Relaxed structures from a DFT study of these cases:
- perovskite SrTiO3 with 4 La for Sr and 4 Ga for Ti in 8 formula units; one quasi-random cell, stress-free
- perovskite LaGaO3; stress-free

They can include metastable forms, forms that only their symmetry keeps from distorting, and reference structures, such as a clean host or a free molecule. Many lattices were held, and may come from another functional. Learned potentials proposed many of the starting structures, and made any amorphous part.

A crystal, started in the perovskite structure (GaLaSrTiO6), loosely relaxed in PBEsol with the lattice free:
{"group": "Cc", "cell": {"a": 10.964, "b": 11.055, "c": 7.743, "beta": 90.3}, "sites": [["Ga", "4a", 0.2512, 0.4998, 0.2501], ["Ga", "4a", 0.4997, 0.2511, 0.2506], ["La", "4a", 0.004, 0.4987, 0.5013], ["La", "4a", 0.2488, 0.2591, 0.5], ["O", "4a", 0.0078, 0.2246, 0.4963], ["O", "4a", 0.1162, 0.3801, 0.2776], ["O", "4a", 0.1238, 0.118, 0.7797], ["O", "4a", 0.1282, 0.3697, 0.7178], ["O", "4a", 0.1321, 0.1313, 0.2208], ["O", "4a", 0.2431, 0.4798, 0.9999], ["O", "4a", 0.255, 0.0357, 0.4999], ["O", "4a", 0.3665, 0.3651, 0.2799], ["O", "4a", 0.3727, 0.1269, 0.7843], ["O", "4a", 0.3784, 0.3746, 0.7233], ["O", "4a", 0.3821, 0.1133, 0.2159], ["O", "4a", 0.4924, 0.2179, 0.5036], ["Sr", "4a", 0.2511, 0.255, 0.0008], ["Sr", "4a", 0.4949, 0.499, 0.5], ["Ti", "4a", 0.2479, 0.0008, 0.7514], ["Ti", "4a", 0.4993, 0.2522, 0.7523]]}

A crystal, started in the perovskite structure (4 Ga, 4 La, 24 O, 4 Sr and 4 Ti atoms), relaxed in PBEsol with the lattice free:
40
Lattice="7.7494 -0.0042 -0.0011 -0.0042 7.769 -0.0208 -0.0012 -0.0208 7.8001" pbc="T T T"
O 2.141 2.122 0.006
O 5.508 2.121 0.039
O 5.861 5.737 0.002
La 3.872 0.051 0.061
La 3.861 4.006 0.095
O 3.81 6.105 1.708
O 1.653 0.082 1.822
O 5.975 0.076 1.834
O 7.704 2.286 1.826
Ti 1.878 1.955 1.981
Ti 5.779 1.958 1.974
Ga 1.874 5.876 1.955
Ga 5.774 5.878 1.954
O 3.819 1.726 2.102
O 2.215 3.896 2.078
O 5.453 3.899 2.079
O 7.708 5.581 2.177
Sr 7.66 7.746 3.826
O 1.692 1.907 3.902
O 5.955 1.921 3.879
La 7.653 3.921 3.898
O 2.098 5.92 3.931
O 5.556 5.9 3.902
Sr 3.866 0.03 3.968
La 3.859 4.012 3.97
O 3.79 2.27 5.656
O 1.64 3.907 5.698
O 6.015 3.903 5.687
O 7.73 6.069 5.674
Ti 1.859 1.969 5.878
Ga 5.765 1.964 5.866
Ti 1.858 5.874 5.856
Ga 5.767 5.87 5.854
O 2.176 0.038 6.006
O 5.465 0.041 6.029
O 7.741 1.752 6.046
O 3.795 5.547 6.023
Sr 7.653 3.928 7.75
Sr 7.649 7.687 7.741
O 1.76 5.721 7.767

A crystal, started in the perovskite structure (4 Ga, 4 La, 24 O, 4 Sr and 4 Ti atoms), relaxed in r2SCAN+rVV10 with the lattice free:
40
Lattice="7.7543 -0.0039 0.0008 -0.0039 7.7752 -0.0205 0.0008 -0.0205 7.813" pbc="T T T"
La 3.881 0.016 0.043
O 2.117 2.066 0.008
O 5.539 2.067 0.037
O 5.826 5.805 0.003
La 3.869 3.987 0.057
O 7.71 2.265 1.839
O 3.815 6.107 1.766
O 1.666 0.079 1.887
O 5.969 0.072 1.894
Ti 1.879 1.955 1.977
Ti 5.783 1.957 1.975
O 2.2 3.903 2.025
O 5.476 3.906 2.028
Ga 1.876 5.881 1.958
Ga 5.778 5.883 1.957
O 3.823 1.748 2.102
O 7.712 5.596 2.137
Sr 3.87 0.002 3.946
Sr 7.665 -0.005 3.885
O 1.721 1.966 3.913
O 5.932 1.976 3.891
La 7.653 3.955 3.918
O 2.054 5.869 3.934
O 5.61 5.851 3.909
La 3.863 3.987 3.95
O 3.798 2.275 5.701
O 7.732 6.066 5.717
O 1.646 3.913 5.776
O 6.008 3.907 5.764
Ti 1.856 1.967 5.882
Ga 5.771 1.963 5.875
Ti 1.858 5.879 5.867
Ga 5.772 5.878 5.864
O 2.172 0.037 5.96
O 5.484 0.04 5.981
O 7.743 1.75 6.028
O 3.802 5.571 6.001
Sr 7.659 3.955 7.789
O 1.8 5.789 7.786
Sr 7.658 7.718 7.782

A crystal, started in the perovskite structure (4 Ga, 4 La, 24 O, 4 Sr and 4 Ti atoms), relaxed in LDA with the lattice free:
40
Lattice="7.6733 -0.0024 0.0014 -0.0024 7.6955 -0.0251 0.0014 -0.0251 7.7355" pbc="T T T"
O 2.119 2.082 0.009
O 5.458 2.067 0.038
O 5.783 5.722 0
La 3.835 0.036 0.055
La 3.826 3.959 0.07
O 3.777 6.054 1.726
O 1.632 0.076 1.828
O 7.63 2.267 1.81
O 5.923 0.071 1.854
Ga 1.857 5.82 1.935
Ga 5.721 5.822 1.935
Ti 1.859 1.938 1.955
Ti 5.723 1.94 1.955
O 2.195 3.861 2.041
O 5.403 3.865 2.027
O 3.783 1.712 2.094
O 7.633 5.522 2.131
Sr 7.585 7.68 3.804
Sr 3.83 0.011 3.923
O 1.68 1.908 3.874
O 5.894 1.936 3.853
La 7.579 3.895 3.871
La 3.824 3.956 3.919
O 2.054 5.843 3.892
O 5.533 5.81 3.867
O 3.758 2.254 5.623
O 7.652 6.015 5.642
O 1.622 3.869 5.677
O 5.959 3.865 5.683
Ti 1.841 1.944 5.822
Ga 5.712 1.941 5.818
Ti 1.843 5.816 5.803
Ga 5.714 5.814 5.802
O 2.162 0.035 5.937
O 5.409 0.037 5.945
O 3.763 5.496 5.949
O 7.661 1.725 5.996
Sr 7.581 3.902 7.694
O 1.769 5.685 7.704
Sr 7.577 7.619 7.686
